Relaxed surfaces of RbNaTiO3 (C2/c)

Miller indices refer to the conventional cell with roughly a = 6.0 Å, b = 11.2 Å, c = 5.6 Å, beta = 92.7°. A slab's termination, or an adsorbate's site, needn't be the most stable one. Unless it was free, the lattice is the bulk crystal's, which may come from another functional.

A (110) slab (4 Na, 12 O, 4 Rb and 4 Ti atoms), relaxed in r2SCAN+rVV10:
24
Lattice="5.5265 0 0 -0.1414 6.1739 0 0 0 25.4177" pbc="T T F"
Na 3.93 5.463 8.067
O 3.962 3.356 8.828
Rb 1.189 3.935 9.006
O 5.398 0.695 9.076
O 2.667 0.559 9.176
Ti 3.976 1.867 9.785
Ti 1.216 0.887 10.413
O 2.532 2.182 11.097
O 5.308 2.072 11.172
Rb 3.847 4.953 11.439
O 1.066 5.595 11.39
Na 1.099 3.508 12.416
Na 3.862 2.022 13.002
Rb 1.114 0.578 13.979
O 3.754 6.109 14.028
O 5.179 3.458 14.246
O 2.429 3.349 14.32
Ti 3.745 4.644 15.005
Ti 0.985 3.663 15.632
O 2.293 4.971 16.242
O 5.09 4.836 16.342
Rb 3.771 1.595 16.412
O 0.999 2.175 16.59
Na 1.031 0.068 17.351

A (11-1) slab (6 Na, 18 O, 6 Rb and 6 Ti atoms), relaxed in r2SCAN+rVV10:
36
Lattice="6.1756 0 0 -2.6444 7.3924 0 0 0 27.3045" pbc="T T F"
Rb -1.632 6.99 7.981
O 1.476 5.774 8.58
O 2.382 2.48 8.891
Na 4.025 0.788 9.096
Ti 2.386 4.366 9.244
O 3.997 4.947 9.681
O -0.114 1.351 9.902
Na -0.127 5.58 10.425
Ti 1.404 1.95 10.515
O 1.48 3.93 10.814
O 2.564 0.473 10.874
Rb 4.513 3.097 11.738
Rb 2.817 6.682 11.717
O 1.141 1.827 12.485
O -0.299 5.825 12.78
Ti 2.326 0.363 12.876
Na 1.289 4.11 13.032
O 3.858 0.953 13.484
O 3.332 4.824 13.82
Na -0.275 1.668 14.272
Ti -1.312 5.414 14.429
O -1.331 7.345 14.525
O -0.127 3.95 14.819
Rb 2.676 2.68 15.567
Rb 1.729 6.487 15.587
O -1.55 5.304 16.43
O -0.466 1.848 16.49
Ti -0.39 3.827 16.789
Na 1.141 0.197 16.879
O 1.128 4.426 17.403
O 3.193 0.83 17.623
Ti 4.804 1.411 18.061
Na 3.165 4.989 18.208
O 4.808 3.298 18.413
O 5.714 0.003 18.724
Rb 0.002 6.179 19.323

A (13-1) slab (8 Na, 24 O, 8 Rb and 8 Ti atoms), relaxed in r2SCAN+rVV10:
48
Lattice="7.8511 0 0 -1.611 8.2248 0 0 0 26.1768" pbc="T T F"
O 0.863 7.856 8.206
O 7.105 3.11 8.3
O 2.608 2.665 8.389
Na 4.827 3.177 8.81
Rb 2.887 6.094 8.817
Rb -1.004 6.016 8.927
Ti 0.898 3.117 9.017
Na 6.754 0.92 9.097
Ti 2.716 0.896 9.323
O 4.596 1.1 9.714
O 0.932 1.564 10.012
O 1.013 4.543 10.079
O 4.808 4.833 10.61
O 4.837 7.694 10.899
O 1.199 8.122 11.045
Ti 4.663 0.113 11.424
Na 0.624 0.243 11.748
Rb 6.722 3.073 11.651
Na 0.921 5.952 11.82
Rb 2.735 3.169 11.947
Ti 4.86 6.015 11.922
O 3.09 6.619 12.398
O -1.209 6.384 12.582
O 4.778 1.323 12.683
O 0.524 1.753 13.494
O 4.9 4.917 13.595
O 0.601 4.682 13.779
Rb 0.956 8.132 14.23
Ti 6.682 5.285 14.255
Na 4.679 2.833 14.429
Na 2.77 5.349 14.357
Rb 6.431 0.003 14.526
Ti 0.639 2.963 14.752
O 2.492 3.179 15.131
O 6.706 3.607 15.278
O -1.117 6.468 15.567
O 2.678 6.758 16.098
O 4.37 1.512 16.165
O 0.706 1.976 16.462
Ti 2.586 2.18 16.853
Na 6.4 2.156 17.08
Rb 4.695 5.284 17.25
Ti 2.793 8.184 17.16
Rb 0.804 5.207 17.36
Na -1.136 8.124 17.366
O 2.695 0.411 17.788
O 4.437 8.191 17.876
O 2.829 3.445 17.971

A (110) slab (6 Na, 18 O, 6 Rb and 6 Ti atoms), relaxed in r2SCAN+rVV10 with the first 14 atoms held:
36
Lattice="5.5265 0 0 -0.1414 6.1739 0 0 0 30.5654" pbc="T T F"
Na 1.099 3.489 12.32
Na 3.862 2.042 13.098
Rb 1.099 0.541 13.904
O 5.172 3.64 14.126
O 3.862 0.015 14.186
O 2.409 3.464 14.221
Ti 3.721 4.645 15.016
Ti 0.957 3.651 15.55
O 2.269 4.832 16.345
O 0.957 2.106 16.379
O 5.032 4.656 16.439
Rb 3.721 1.581 16.662
Na 0.957 0.08 17.468
Na 3.579 4.807 18.245
Na 4.035 5.486 8.118
O 4.031 3.411 8.943
Rb 1.271 3.888 8.928
O 5.485 0.807 9.015
O 2.746 0.585 9.162
Ti 4.032 1.874 9.827
Ti 1.268 0.865 10.389
O 2.555 2.141 11.128
O 5.323 1.944 11.252
O 1.101 5.526 11.288
Rb 3.871 4.969 11.531
Rb 0.807 3.327 19.034
O 5.023 0.177 19.314
O 3.577 2.769 19.277
O 2.123 6.154 19.437
Ti 3.551 1.256 20.177
Ti 0.787 0.248 20.738
O 2.073 1.537 21.404
O 4.861 1.314 21.55
Rb 3.407 4.408 21.637
O 0.647 4.885 21.622
Na 0.643 2.81 22.447
